Relaxed point defects in Bi2Se3 (Pnma)

Each is one defect in a periodic cell, named by the atoms that it adds and removes. Nearby atoms may have rearranged, and its site needn't be the most stable one. Unless it was free, the lattice is the bulk crystal's, which may come from another functional.

One Se vacancy (Bi24Se35), relaxed in r2SCAN+D4:
59
Lattice="0 0 11.5647 12.0628 0 0 12.0628 12.37 11.5647" pbc="T T T"
Bi 12.423 1.031 2
Se 8.644 1.031 2.224
Bi 6.316 1.031 3.614
Se 2.75 1.031 3.671
Se 11.437 3.086 4.25
Se 7.489 3.042 5.183
Bi 13.905 3.154 5.381
Bi 10.224 1.031 6.24
Bi 10.204 5.149 6.242
Se 16.578 5.097 6.39
Se 12.723 1.031 7.353
Se 12.693 5.167 7.355
Bi 5.764 2.758 7.73
Bi 17.854 7.216 7.698
Se 9.471 3.071 8.073
Se 9.443 7.216 8.054
Se 3.399 3.041 9.239
Se 15.471 7.216 9.267
Bi 11.863 3.084 9.599
Bi 11.834 7.216 9.607
Se 6.67 1.031 9.993
Se 6.698 5.164 10.005
Se 18.761 9.268 10.005
Se 10.607 1.031 11.046
Se 10.545 5.142 10.972
Se 10.545 9.29 10.972
Bi 4.14 1.031 11.1
Bi 16.266 5.161 11.069
Bi 16.266 9.271 11.069
Bi 7.816 7.216 11.942
Bi 7.904 3.189 11.992
Bi 19.967 11.242 11.992
Se 13.634 3.117 12.192
Se 13.561 7.216 12.177
Se 13.634 11.315 12.192
Se 5.396 3.088 13.068
Se 17.393 7.216 13.081
Se 17.459 11.344 13.068
Bi 12.26 5.164 13.563
Bi 12.26 9.268 13.563
Se 8.597 5.163 13.842
Se 20.659 9.269 13.842
Se 14.65 5.166 15.083
Se 14.65 9.266 15.083
Bi 6.189 5.132 15.42
Bi 18.252 9.3 15.42
Se 11.438 7.216 15.829
Se 11.437 11.346 15.815
Se 7.52 7.216 16.724
Se 19.552 11.39 16.748
Bi 13.968 7.216 16.93
Bi 13.905 11.278 16.946
Bi 10.204 9.283 17.807
Se 16.578 9.334 17.954
Se 12.693 9.264 18.92
Bi 17.827 11.674 19.294
Se 21.534 11.36 19.638
Se 15.462 11.391 20.804
Bi 11.863 11.348 21.164

One Bi vacancy (Bi23Se36, net moment 1 μB), relaxed in r2SCAN+D4:
59
Lattice="0 0 11.5647 12.0628 0 0 12.0628 12.37 11.5647" pbc="T T T"
Se 13.325 1.367 1.652
Se 8.66 1.082 2.258
Se 2.731 1.081 3.475
Bi 6.283 1.075 3.73
Se 11.371 3.043 4.293
Se 7.487 3.138 5.26
Bi 13.843 3.08 5.394
Bi 10.21 0.935 6.136
Bi 10.187 5.053 6.171
Se 4.427 1.04 6.367
Se 16.505 5.238 6.385
Se 12.685 0.97 7.295
Se 12.687 5.135 7.302
Bi 5.627 3.112 7.766
Bi 17.866 7.264 7.787
Se 9.447 3.027 8.033
Se 9.481 7.181 8.057
Se 15.459 7.272 9.319
Bi 11.779 2.992 9.428
Se 3.253 3.146 9.44
Bi 11.812 7.133 9.603
Se 6.647 1.094 9.991
Se 6.634 5.178 10.014
Se 18.734 9.333 10.012
Se 10.649 5.022 11.001
Se 10.543 9.263 10.965
Se 10.792 1.016 11.085
Bi 16.185 9.372 11.131
Bi 4.159 1.081 11.176
Bi 16.235 5.274 11.16
Bi 7.899 3.122 11.988
Bi 7.854 7.275 11.984
Bi 19.965 11.384 11.996
Se 13.701 11.117 12.09
Se 13.507 7.149 12.24
Se 5.402 3.128 13.111
Se 17.445 7.261 13.124
Se 17.472 11.38 13.116
Bi 12.239 9.305 13.478
Se 8.623 5.184 13.827
Bi 12.191 5.214 13.782
Se 20.672 9.312 13.823
Se 14.651 5.032 15.031
Se 14.64 9.243 15.065
Bi 6.254 5.201 15.391
Bi 18.291 9.315 15.384
Se 11.413 7.099 15.723
Se 11.364 11.318 15.792
Se 19.597 11.372 16.738
Se 7.539 7.257 16.764
Bi 13.926 7.202 16.898
Bi 13.832 11.272 16.86
Bi 10.169 9.33 17.83
Se 16.562 9.304 17.962
Se 12.736 9.186 18.782
Bi 17.863 11.384 19.329
Se 21.558 11.307 19.642
Se 15.496 11.392 20.851
Bi 11.922 11.335 21.248

One Se vacancy (Bi24Se35, charge +2), relaxed in r2SCAN+rVV10:
59
Lattice="0 0 11.5408 11.9634 0 0 0 12.3617 0" pbc="T T T"
Bi 7.775 3.088 0.424
Bi 7.845 7.215 0.433
Bi 7.772 11.333 0.421
Se 1.496 2.954 0.728
Se 1.535 7.191 0.696
Se 1.479 11.419 0.707
Se 5.345 7.217 1.537
Se 5.307 3.08 1.569
Se 5.299 11.344 1.563
Bi 11.772 1.015 1.706
Bi 0.172 5.095 2.039
Bi 0.162 9.293 2.03
Se 8.622 1.024 2.253
Se 8.596 5.135 2.252
Se 8.597 9.279 2.252
Se 2.597 5.107 3.513
Se 2.59 9.315 3.5
Bi 6.248 1.054 3.826
Bi 6.206 5.172 3.777
Bi 6.203 9.289 3.782
Se 11.363 7.212 4.218
Se 11.419 3.04 4.272
Se 11.404 11.385 4.265
Se 7.519 3.129 5.203
Bi 1.945 7.211 5.234
Se 7.501 7.239 5.178
Se 7.514 11.351 5.197
Bi 1.832 3.287 5.586
Bi 1.824 11.139 5.562
Bi 10.087 5.168 6.141
Bi 10.084 9.288 6.139
Se 4.387 0.997 6.227
Bi 10.128 1.048 6.205
Se 4.486 5.13 6.358
Se 4.48 9.223 6.354
Se 0.683 5.165 7.242
Se 0.68 9.288 7.246
Se 0.652 1.041 7.35
Bi 5.726 3.038 7.709
Bi 5.714 11.332 7.711
Bi 5.803 7.186 7.765
Se 9.454 3.134 8.041
Se 9.528 7.218 8.005
Se 9.442 11.309 8.033
Se 3.322 3.091 9.262
Se 3.378 7.209 9.261
Se 3.316 11.329 9.265
Bi 11.85 3.136 9.534
Bi 11.843 11.317 9.526
Bi 11.868 7.228 9.756
Se 6.587 1.017 9.97
Se 6.617 5.117 9.959
Se 6.612 9.287 9.967
Se 10.395 1.072 10.789
Se 10.487 9.29 10.947
Se 10.49 5.197 10.955
Bi 4.087 1.022 11.088
Bi 4.133 5.157 11.089
Bi 4.126 9.252 11.098

One Se vacancy (Bi24Se35), relaxed in r2SCAN+rVV10:
59
Lattice="0 0 11.5408 11.9634 0 0 0 12.3617 0" pbc="T T T"
Bi 7.869 7.221 0.419
Bi 7.824 11.345 0.446
Bi 7.829 3.108 0.453
Se 1.455 3.056 0.581
Se 1.484 11.298 0.597
Se 1.518 7.198 0.652
Se 5.345 7.219 1.5
Se 5.338 3.104 1.56
Se 5.332 11.35 1.559
Bi 0.119 1.005 1.947
Bi 0.119 5.128 1.943
Bi 0.124 9.249 1.947
Se 8.605 1.038 2.273
Se 8.583 5.17 2.274
Se 8.583 9.268 2.27
Se 2.551 1.015 3.442
Se 2.564 5.111 3.498
Se 2.559 9.261 3.51
Bi 6.222 1.059 3.831
Bi 6.159 5.172 3.826
Bi 6.164 9.321 3.824
Se 11.282 3.073 4.206
Se 11.314 7.2 4.242
Se 11.3 11.34 4.241
Bi 1.814 3.068 5.241
Se 7.493 3.161 5.18
Se 7.479 7.251 5.184
Se 7.513 11.347 5.174
Bi 1.846 11.301 5.261
Bi 1.829 7.185 5.377
Bi 10.09 5.151 6.202
Bi 10.113 9.295 6.196
Se 4.46 1.003 6.348
Bi 10.543 1.037 6.403
Se 4.456 5.134 6.379
Se 4.463 9.253 6.382
Se 0.633 5.134 7.297
Se 0.66 9.269 7.281
Bi 5.766 3.067 7.742
Bi 5.778 7.192 7.745
Bi 5.779 11.328 7.738
Se 9.402 3.056 8.02
Se 9.419 7.213 8.047
Se 9.447 11.362 8.03
Se 3.361 3.09 9.258
Se 3.371 7.219 9.283
Se 3.379 11.35 9.26
Bi 11.76 3.021 9.511
Bi 11.825 7.209 9.541
Bi 11.79 11.389 9.561
Se 6.619 1.035 9.996
Se 6.627 5.143 9.98
Se 6.642 9.283 9.983
Se 10.407 1.031 10.925
Se 10.491 5.163 10.915
Se 10.487 9.303 10.915
Bi 4.117 1.037 11.094
Bi 4.139 5.152 11.117
Bi 4.154 9.273 11.114

One Se vacancy (Bi24Se35, charge +1, atomic moments summing to 0.6 μB), loosely relaxed in r2SCAN+rVV10:
59
Lattice="0 0 11.5408 11.9634 0 0 0 12.3617 0" pbc="T T T"
Bi 7.852 3.134 0.386
Bi 7.858 11.308 0.413
Bi 7.851 7.176 0.491
Se 1.569 3.099 0.619
Se 1.505 7.181 0.623
Se 1.578 11.258 0.605
Se 5.34 3.129 1.48
Se 5.297 7.243 1.47
Se 5.346 11.329 1.503
Bi 0.354 1.013 2.005
Bi 0.157 5.13 1.986
Bi 0.168 9.249 1.989
Se 8.554 1.038 2.246
Se 8.556 5.144 2.298
Se 8.562 9.268 2.302
Se 2.546 5.155 3.536
Se 2.564 9.262 3.54
Bi 6.157 1.074 3.55
Se 2.725 1.03 3.668
Bi 6.102 5.156 3.821
Bi 6.126 9.321 3.802
Se 11.316 3.063 4.227
Se 11.329 11.345 4.235
Se 11.307 7.209 4.261
Se 7.412 3.086 5.124
Se 7.453 7.231 5.14
Se 7.32 11.461 5.181
Bi 1.809 3.135 5.393
Bi 1.84 7.203 5.369
Bi 1.826 11.273 5.393
Bi 10.066 1.029 6.216
Bi 10.066 5.164 6.221
Bi 10.07 9.267 6.21
Se 4.488 5.064 6.381
Se 4.52 9.265 6.405
Se 0.597 1.031 7.344
Se 0.597 5.157 7.331
Se 0.592 9.277 7.33
Bi 5.799 7.157 7.677
Bi 5.838 3.004 7.757
Bi 5.92 11.255 7.877
Se 9.373 7.214 8.048
Se 9.358 3.079 8.06
Se 9.353 11.335 8.059
Se 3.379 3.047 9.181
Se 3.36 7.215 9.221
Se 3.403 11.408 9.161
Bi 11.781 3.098 9.579
Bi 11.785 7.232 9.595
Bi 11.785 11.353 9.606
Se 6.621 5.12 9.945
Se 6.627 9.285 9.934
Se 6.662 1.023 10.028
Se 10.445 5.181 10.946
Se 10.501 1.059 11.03
Bi 4.101 5.156 11.035
Bi 4.101 9.266 11.039
Se 10.444 9.303 10.957
Bi 4.122 1.042 11.051

One Se vacancy (Bi24Se35, charge +2), relaxed in HSE06:
59
Lattice="0 0 11.5408 11.9634 0 0 0 12.3617 0" pbc="T T T"
Bi 7.747 3.089 0.408
Bi 7.817 7.217 0.413
Bi 7.743 11.333 0.403
Se 1.479 2.954 0.742
Se 1.518 7.195 0.694
Se 1.463 11.414 0.714
Se 5.358 7.215 1.53
Se 5.325 3.08 1.561
Se 5.315 11.342 1.558
Bi 11.786 1.01 1.688
Bi 0.207 5.102 2.049
Bi 0.195 9.288 2.044
Se 8.593 1.025 2.209
Se 8.575 5.144 2.207
Se 8.576 9.276 2.207
Se 2.574 5.118 3.539
Se 2.567 9.297 3.527
Bi 6.299 1.056 3.829
Bi 6.266 5.172 3.777
Bi 6.264 9.294 3.781
Se 11.37 7.214 4.238
Se 11.427 3.035 4.275
Se 11.41 11.394 4.269
Se 7.516 3.129 5.211
Bi 1.919 7.208 5.242
Se 7.502 7.239 5.182
Se 7.508 11.35 5.206
Bi 1.797 3.305 5.591
Bi 1.789 11.119 5.564
Bi 10.118 5.163 6.146
Bi 10.114 9.3 6.139
Se 4.395 0.995 6.247
Bi 10.156 1.048 6.203
Se 4.481 9.222 6.35
Se 4.486 5.132 6.354
Se 0.677 5.165 7.241
Se 0.671 9.285 7.244
Se 0.654 1.043 7.329
Bi 5.662 3.041 7.71
Bi 5.651 11.323 7.715
Bi 5.737 7.185 7.766
Se 9.479 3.128 8.02
Se 9.594 7.223 7.969
Se 9.466 11.314 8.011
Se 3.342 3.085 9.3
Se 3.394 7.207 9.3
Se 3.333 11.33 9.301
Bi 11.817 3.136 9.516
Bi 11.809 11.324 9.51
Bi 11.84 7.229 9.762
Se 6.574 1.019 9.977
Se 6.601 5.12 9.963
Se 6.596 9.285 9.971
Se 10.415 1.074 10.794
Se 10.504 5.19 10.947
Se 10.506 9.295 10.941
Bi 4.114 1.02 11.104
Bi 4.16 5.155 11.101
Bi 4.156 9.25 11.108

One Se vacancy (Bi24Se35), relaxed in HSE06:
59
Lattice="0 0 11.5408 11.9634 0 0 0 12.3617 0" pbc="T T T"
Bi 7.786 3.05 0.362
Bi 7.767 7.174 0.364
Bi 7.827 11.299 0.355
Se 1.542 3.151 0.642
Se 1.512 7.232 0.637
Se 1.611 11.377 0.759
Se 5.337 3.073 1.499
Se 5.331 7.206 1.519
Se 5.359 11.302 1.476
Bi 0.203 5.171 1.98
Bi 0.242 9.328 2.011
Se 8.574 0.996 2.177
Se 8.556 5.129 2.174
Se 8.576 9.251 2.183
Bi 0.554 1.178 2.402
Se 2.525 5.096 3.506
Se 2.535 9.245 3.595
Bi 6.284 1.032 3.709
Bi 6.261 9.279 3.73
Bi 6.246 5.167 3.755
Se 11.194 3.129 4.193
Se 11.337 11.413 4.244
Se 11.32 7.225 4.273
Bi 1.755 2.819 5.021
Se 7.484 3.087 5.13
Se 7.499 7.226 5.141
Se 7.499 11.352 5.149
Bi 1.823 7.091 5.349
Bi 1.727 11.169 5.492
Bi 10.112 9.349 6.227
Se 4.401 0.967 6.264
Bi 10.089 1.074 6.273
Se 4.468 5.108 6.321
Bi 10.163 5.239 6.268
Se 4.485 9.216 6.334
Se 0.632 1.078 7.259
Se 0.655 5.179 7.339
Se 0.678 9.32 7.255
Bi 5.679 3.021 7.647
Bi 5.721 7.153 7.727
Bi 5.703 11.295 7.672
Se 9.478 7.319 8.035
Se 9.394 3.139 8.05
Se 9.486 11.367 8.084
Se 3.37 3.07 9.261
Se 3.378 7.191 9.275
Se 3.372 11.321 9.255
Bi 11.749 3.098 9.591
Bi 11.856 7.21 9.606
Bi 11.845 11.447 9.722
Se 6.612 1.007 9.945
Se 6.583 9.259 9.944
Se 6.588 5.124 9.973
Se 10.473 5.237 10.9
Se 10.544 9.368 10.949
Se 10.516 1.098 11.024
Bi 4.155 1.006 11.052
Bi 4.11 5.102 11.087
Bi 4.128 9.278 11.093
